Relaxed surfaces of ReAu11Bi6Te6Sb12 (P-3)

Miller indices refer to the conventional cell with roughly a = 9.7 Å, c = 11.6 Å. A slab's termination, or an adsorbate's site, needn't be the most stable one. Unless it was free, the lattice is the bulk crystal's, which may come from another functional.

A (10-11) slab (22 Au, 12 Bi, 2 Re, 24 Sb and 12 Te atoms), relaxed in RPBE with the first 36 atoms held:
72
Lattice="9.8986 0 0 4.9493 14.5916 0 0 0 26.7886" pbc="T T F"
Bi 9.899 3.352 10.737
Te 8.904 9.542 10.702
Sb 3.64 4.626 10.772
Bi 4.949 8.244 10.757
Bi 9.899 13.104 10.754
Sb 13.653 14.309 10.784
Au 7.439 2.128 11.642
Au 2.488 2.156 11.604
Au 2.475 7.037 11.647
Au 7.424 7.037 11.647
Au 7.409 11.947 11.651
Au 12.36 11.919 11.69
Bi 4.949 0.971 12.539
Bi 9.899 5.831 12.536
Sb 11.207 9.449 12.521
Sb 6.144 14.358 12.509
Te 5.943 4.533 12.592
Bi 4.949 10.723 12.557
Sb 8.701 2.14 14.197
Sb 7.393 8.231 14.199
Sb 8.613 11.796 14.245
Sb 12.368 13.05 14.311
Te 2.677 3.232 14.383
Te 3.671 6.818 14.454
Re 4.949 4.519 15.115
Au 9.899 4.519 15.115
Au 9.899 9.326 15.074
Au 4.977 9.416 15.138
Au 9.871 14.214 15.093
Au 4.949 14.304 15.156
Te 6.228 2.22 15.777
Te 7.222 5.807 15.847
Sb 12.379 10.58 15.92
Sb 2.506 0.808 16.032
Sb 11.096 6.899 16.033
Sb 6.235 11.834 15.985
Te 7.956 8.593 7.311
Sb 2.829 3.922 7.442
Sb 4.217 7.459 7.38
Sb 9.141 2.6 7.456
Te 8.973 12.107 7.477
Sb 12.627 13.756 7.53
Au 10.259 5.023 8.248
Au 0.31 0.138 8.35
Au 5.242 0.178 8.306
Au 5.335 9.794 8.258
Au 5.236 5.047 8.372
Re 10.046 9.815 8.393
Te 11.452 7.533 8.644
Te 12.429 11.048 8.723
Sb 2.76 1.374 8.861
Sb 6.562 2.56 8.912
Sb 7.719 6.161 8.935
Sb 6.452 12.217 8.943
Te 4.196 4.681 17.764
Bi 10.22 3.597 17.898
Bi 5.3 8.499 17.937
Sb 9.093 9.565 17.868
Bi 10.273 13.315 17.907
Sb 13.988 14.495 17.918
Au 2.77 7.198 18.38
Au 12.846 12.024 18.419
Au 2.933 2.268 18.507
Au 7.72 2.323 18.495
Au 7.839 7.122 18.49
Au 7.753 11.962 18.454
Sb 11.729 9.612 19.304
Sb 6.722 4.715 19.432
Te 6.653 14.446 19.397
Bi 5.357 1.217 19.707
Bi 10.23 6.14 19.653
Bi 5.304 11.007 19.706

A (10-11) slab with CO2H added as an adsorbate (22 Au, 12 Bi, 1 C, 1 H, 2 O, 2 Re, 24 Sb and 12 Te atoms), relaxed in RPBE with the first 54 atoms held:
76
Lattice="9.8986 0 0 4.9493 14.5916 0 0 0 26.7886" pbc="T T F"
Bi 5.357 1.217 5.831
Bi 5.304 11.007 5.832
Bi 10.23 6.14 5.886
Sb 6.722 4.715 6.106
Te 6.653 14.446 6.141
Sb 11.729 9.612 6.235
Au 2.933 2.268 7.032
Au 7.72 2.323 7.044
Au 7.839 7.122 7.049
Au 7.753 11.962 7.085
Au 12.846 12.024 7.12
Au 2.77 7.198 7.159
Bi 10.22 3.597 7.64
Bi 5.3 8.499 7.602
Bi 10.273 13.315 7.632
Sb 13.988 14.495 7.621
Sb 9.093 9.565 7.671
Te 4.196 4.681 7.774
Sb 2.506 0.808 9.507
Sb 11.096 6.899 9.505
Sb 12.379 10.58 9.619
Sb 6.235 11.834 9.554
Te 7.222 5.807 9.692
Te 6.228 2.22 9.762
Re 4.949 4.519 10.423
Au 9.899 4.519 10.423
Au 4.977 9.416 10.401
Au 9.871 14.214 10.446
Au 4.949 14.304 10.382
Au 9.899 9.326 10.465
Te 3.671 6.818 11.085
Te 2.677 3.232 11.155
Sb 12.368 13.05 11.228
Sb 8.701 2.14 11.342
Sb 7.393 8.231 11.34
Sb 8.613 11.796 11.293
Te 5.943 4.533 12.947
Bi 4.949 0.971 13
Bi 9.899 5.831 13.002
Sb 11.207 9.449 13.018
Bi 4.949 10.723 12.982
Sb 6.144 14.358 13.03
Au 12.36 11.919 13.849
Au 7.439 2.128 13.896
Au 2.488 2.156 13.935
Au 2.475 7.037 13.892
Au 7.424 7.037 13.892
Au 7.409 11.947 13.888
Bi 9.899 3.352 14.802
Sb 3.64 4.626 14.766
Bi 4.949 8.244 14.782
Te 8.904 9.542 14.837
Bi 9.899 13.104 14.784
Sb 13.653 14.309 14.754
Sb 6.598 2.562 16.631
Sb 7.733 6.209 16.599
Te 12.456 11.044 16.648
Sb 6.526 12.258 16.586
Sb 2.82 1.416 16.676
Te 11.474 7.517 16.822
Au 5.274 5.058 17.146
Au 0.387 0.172 17.176
Au 5.299 0.183 17.224
Au 10.276 5.026 17.271
Au 5.436 9.831 17.268
Re 10.154 9.816 17.352
Sb 12.721 13.731 17.913
Sb 9.17 2.603 18.082
Sb 2.86 3.956 18.093
Sb 4.242 7.495 18.087
Te 9.026 12.185 18.056
Te 7.942 8.578 18.273
C 10.925 9.723 19.366
O 12.03 9.308 19.726
O 10.064 10.161 20.378
H 10.562 10.024 21.213

A (10-11) slab with CO2H added as an adsorbate (22 Au, 12 Bi, 1 C, 1 H, 2 O, 2 Re, 24 Sb and 12 Te atoms), relaxed in RPBE with the first 54 atoms held:
76
Lattice="9.8986 0 0 4.9493 14.5916 0 0 0 26.7886" pbc="T T F"
Sb 4.217 7.459 6.13
Te 7.956 8.593 6.061
Sb 9.141 2.6 6.206
Sb 2.829 3.922 6.192
Te 8.973 12.107 6.227
Sb 12.627 13.756 6.28
Au 10.259 5.023 6.998
Au 5.335 9.794 7.008
Au 0.31 0.138 7.1
Au 5.242 0.178 7.056
Au 5.236 5.047 7.122
Re 10.046 9.815 7.143
Te 11.452 7.533 7.394
Te 12.429 11.048 7.473
Sb 2.76 1.374 7.611
Sb 6.562 2.56 7.662
Sb 7.719 6.161 7.685
Sb 6.452 12.217 7.693
Bi 9.899 3.352 9.487
Sb 3.64 4.626 9.522
Bi 4.949 8.244 9.507
Te 8.904 9.542 9.452
Bi 9.899 13.104 9.504
Sb 13.653 14.309 9.534
Au 7.439 2.128 10.392
Au 2.488 2.156 10.354
Au 2.475 7.037 10.397
Au 7.424 7.037 10.397
Au 7.409 11.947 10.401
Au 12.36 11.919 10.44
Bi 4.949 0.971 11.289
Te 5.943 4.533 11.342
Bi 9.899 5.831 11.286
Sb 11.207 9.449 11.271
Bi 4.949 10.723 11.307
Sb 6.144 14.358 11.259
Sb 8.701 2.14 12.947
Sb 7.393 8.231 12.949
Sb 8.613 11.796 12.995
Te 2.677 3.232 13.133
Sb 12.368 13.05 13.061
Te 3.671 6.818 13.204
Au 9.899 9.326 13.824
Au 9.871 14.214 13.843
Re 4.949 4.519 13.865
Au 9.899 4.519 13.865
Au 4.977 9.416 13.888
Au 4.949 14.304 13.906
Te 6.228 2.22 14.527
Te 7.222 5.807 14.597
Sb 12.379 10.58 14.67
Sb 6.235 11.834 14.735
Sb 2.506 0.808 14.782
Sb 11.096 6.899 14.783
Te 4.1 4.675 16.481
Bi 10.233 3.555 16.639
Bi 10.272 13.288 16.643
Bi 5.3 8.525 16.717
Sb 9.12 9.614 16.651
Sb 14.013 14.466 16.701
Au 2.755 7.236 17.142
Au 7.742 11.984 17.228
Au 12.835 12.013 17.206
Au 2.948 2.241 17.278
Au 7.731 2.21 17.356
Au 7.851 7.284 17.424
Sb 6.79 4.754 17.902
Sb 11.724 9.63 18.121
Te 6.659 14.45 18.195
Bi 10.255 6.11 18.405
Bi 5.35 1.12 18.508
Bi 5.301 11.017 18.488
C 6.01 4.794 20.077
H 6.536 6.636 20.077
O 5.534 3.838 20.64
O 6.121 6.004 20.701

A (10-11) slab with CO2H added as an adsorbate (22 Au, 12 Bi, 1 C, 1 H, 2 O, 2 Re, 24 Sb and 12 Te atoms), relaxed in RPBE with the first 54 atoms held:
76
Lattice="9.8986 0 0 4.9493 14.5916 0 0 0 26.7886" pbc="T T F"
Bi 5.357 1.217 5.831
Bi 5.304 11.007 5.832
Bi 10.23 6.14 5.886
Sb 6.722 4.715 6.106
Te 6.653 14.446 6.141
Sb 11.729 9.612 6.235
Au 2.933 2.268 7.032
Au 7.72 2.323 7.044
Au 7.839 7.122 7.049
Au 7.753 11.962 7.085
Au 12.846 12.024 7.12
Au 2.77 7.198 7.159
Bi 10.22 3.597 7.64
Bi 5.3 8.499 7.602
Bi 10.273 13.315 7.632
Sb 13.988 14.495 7.621
Sb 9.093 9.565 7.671
Te 4.196 4.681 7.774
Sb 2.506 0.808 9.507
Sb 11.096 6.899 9.505
Sb 12.379 10.58 9.619
Sb 6.235 11.834 9.554
Te 7.222 5.807 9.692
Te 6.228 2.22 9.762
Re 4.949 4.519 10.423
Au 9.899 4.519 10.423
Au 4.977 9.416 10.401
Au 9.871 14.214 10.446
Au 4.949 14.304 10.382
Au 9.899 9.326 10.465
Te 3.671 6.818 11.085
Te 2.677 3.232 11.155
Sb 12.368 13.05 11.228
Sb 8.701 2.14 11.342
Sb 7.393 8.231 11.34
Sb 8.613 11.796 11.293
Te 5.943 4.533 12.947
Bi 4.949 0.971 13
Bi 9.899 5.831 13.002
Sb 11.207 9.449 13.018
Bi 4.949 10.723 12.982
Sb 6.144 14.358 13.03
Au 12.36 11.919 13.849
Au 7.439 2.128 13.896
Au 2.488 2.156 13.935
Au 2.475 7.037 13.892
Au 7.424 7.037 13.892
Au 7.409 11.947 13.888
Bi 9.899 3.352 14.802
Sb 3.64 4.626 14.766
Bi 4.949 8.244 14.782
Te 8.904 9.542 14.837
Bi 9.899 13.104 14.784
Sb 13.653 14.309 14.754
Sb 6.573 2.545 16.634
Sb 7.707 6.17 16.592
Te 12.415 11.022 16.621
Sb 6.488 12.249 16.568
Sb 2.8 1.407 16.68
Te 11.436 7.481 16.816
Au 0.36 0.172 17.157
Au 5.27 0.166 17.233
Au 5.24 5.035 17.158
Au 10.247 4.994 17.288
Au 5.352 9.837 17.254
Re 10.068 9.799 17.267
Sb 12.688 13.706 17.902
Te 8.973 12.17 18.042
Sb 9.134 2.579 18.108
Sb 2.835 3.93 18.118
Sb 4.2 7.469 18.075
Te 7.853 8.57 18.213
O 10.798 9.597 19.288
O 11.226 11.737 19.986
C 11.189 10.505 20.137
H 11.517 10.054 21.101

A (10-11) slab with CO2H added as an adsorbate (22 Au, 12 Bi, 1 C, 1 H, 2 O, 2 Re, 24 Sb and 12 Te atoms), relaxed in RPBE with the first 54 atoms held:
76
Lattice="9.8986 0 0 4.9493 14.5916 0 0 0 26.7886" pbc="T T F"
Sb 4.217 7.459 6.13
Te 7.956 8.593 6.061
Sb 9.141 2.6 6.206
Sb 2.829 3.922 6.192
Te 8.973 12.107 6.227
Sb 12.627 13.756 6.28
Au 10.259 5.023 6.998
Au 5.335 9.794 7.008
Au 0.31 0.138 7.1
Au 5.242 0.178 7.056
Au 5.236 5.047 7.122
Re 10.046 9.815 7.143
Te 11.452 7.533 7.394
Te 12.429 11.048 7.473
Sb 2.76 1.374 7.611
Sb 6.562 2.56 7.662
Sb 7.719 6.161 7.685
Sb 6.452 12.217 7.693
Bi 9.899 3.352 9.487
Sb 3.64 4.626 9.522
Bi 4.949 8.244 9.507
Te 8.904 9.542 9.452
Bi 9.899 13.104 9.504
Sb 13.653 14.309 9.534
Au 7.439 2.128 10.392
Au 2.488 2.156 10.354
Au 2.475 7.037 10.397
Au 7.424 7.037 10.397
Au 7.409 11.947 10.401
Au 12.36 11.919 10.44
Bi 4.949 0.971 11.289
Te 5.943 4.533 11.342
Bi 9.899 5.831 11.286
Sb 11.207 9.449 11.271
Bi 4.949 10.723 11.307
Sb 6.144 14.358 11.259
Sb 8.701 2.14 12.947
Sb 7.393 8.231 12.949
Sb 8.613 11.796 12.995
Te 2.677 3.232 13.133
Sb 12.368 13.05 13.061
Te 3.671 6.818 13.204
Au 9.899 9.326 13.824
Au 9.871 14.214 13.843
Re 4.949 4.519 13.865
Au 9.899 4.519 13.865
Au 4.977 9.416 13.888
Au 4.949 14.304 13.906
Te 6.228 2.22 14.527
Te 7.222 5.807 14.597
Sb 12.379 10.58 14.67
Sb 6.235 11.834 14.735
Sb 2.506 0.808 14.782
Sb 11.096 6.899 14.783
Te 4.121 4.705 16.488
Bi 10.227 3.597 16.642
Sb 9.133 9.673 16.637
Bi 10.284 13.313 16.641
Bi 5.316 8.567 16.713
Sb 14.018 14.498 16.693
Au 2.779 7.277 17.114
Au 7.747 12.036 17.228
Au 12.85 12.045 17.199
Au 2.945 2.276 17.28
Au 7.721 2.257 17.311
Au 7.867 7.353 17.407
Sb 6.797 4.814 17.876
Sb 11.731 9.664 18.109
Te 6.651 14.492 18.202
Bi 10.277 6.19 18.365
Bi 5.355 1.153 18.478
Bi 5.314 11.06 18.482
O 5.758 4.733 19.814
O 7.913 4.687 20.497
C 6.697 4.701 20.727
H 6.302 4.686 21.765

A (10-11) slab with CO2H added as an adsorbate (22 Au, 12 Bi, 1 C, 1 H, 2 O, 2 Re, 24 Sb and 12 Te atoms), relaxed in RPBE with the first 54 atoms held:
76
Lattice="9.8986 0 0 4.9493 14.5916 0 0 0 26.7886" pbc="T T F"
Bi 5.357 1.217 5.831
Bi 5.304 11.007 5.832
Bi 10.23 6.14 5.886
Sb 6.722 4.715 6.106
Te 6.653 14.446 6.141
Sb 11.729 9.612 6.235
Au 2.933 2.268 7.032
Au 7.72 2.323 7.044
Au 7.839 7.122 7.049
Au 7.753 11.962 7.085
Au 12.846 12.024 7.12
Au 2.77 7.198 7.159
Bi 10.22 3.597 7.64
Bi 5.3 8.499 7.602
Bi 10.273 13.315 7.632
Sb 13.988 14.495 7.621
Sb 9.093 9.565 7.671
Te 4.196 4.681 7.774
Sb 2.506 0.808 9.507
Sb 11.096 6.899 9.505
Sb 12.379 10.58 9.619
Sb 6.235 11.834 9.554
Te 7.222 5.807 9.692
Te 6.228 2.22 9.762
Re 4.949 4.519 10.423
Au 9.899 4.519 10.423
Au 4.977 9.416 10.401
Au 9.871 14.214 10.446
Au 4.949 14.304 10.382
Au 9.899 9.326 10.465
Te 3.671 6.818 11.085
Te 2.677 3.232 11.155
Sb 12.368 13.05 11.228
Sb 8.701 2.14 11.342
Sb 7.393 8.231 11.34
Sb 8.613 11.796 11.293
Te 5.943 4.533 12.947
Bi 4.949 0.971 13
Bi 9.899 5.831 13.002
Sb 11.207 9.449 13.018
Bi 4.949 10.723 12.982
Sb 6.144 14.358 13.03
Au 12.36 11.919 13.849
Au 7.439 2.128 13.896
Au 2.488 2.156 13.935
Au 2.475 7.037 13.892
Au 7.424 7.037 13.892
Au 7.409 11.947 13.888
Bi 9.899 3.352 14.802
Sb 3.64 4.626 14.766
Bi 4.949 8.244 14.782
Te 8.904 9.542 14.837
Bi 9.899 13.104 14.784
Sb 13.653 14.309 14.754
Sb 6.541 2.509 16.632
Sb 7.709 6.148 16.599
Sb 6.45 12.206 16.586
Sb 2.78 1.374 16.672
Te 12.428 11.003 16.824
Te 11.442 7.507 16.911
Au 0.347 0.111 17.183
Au 5.235 5.022 17.163
Re 10.033 9.786 17.154
Au 5.224 0.117 17.32
Au 10.265 5.007 17.277
Au 5.298 9.801 17.285
Sb 9.167 2.573 18.04
Sb 2.835 3.896 18.12
Sb 4.215 7.437 18.146
Te 8.959 12.088 18.067
Sb 12.623 13.691 18.13
Te 7.923 8.588 18.21
O 12.326 12.658 20.1
O 7.516 0.263 20.577
C 12.342 13.668 20.925
H 12.235 13.392 21.994
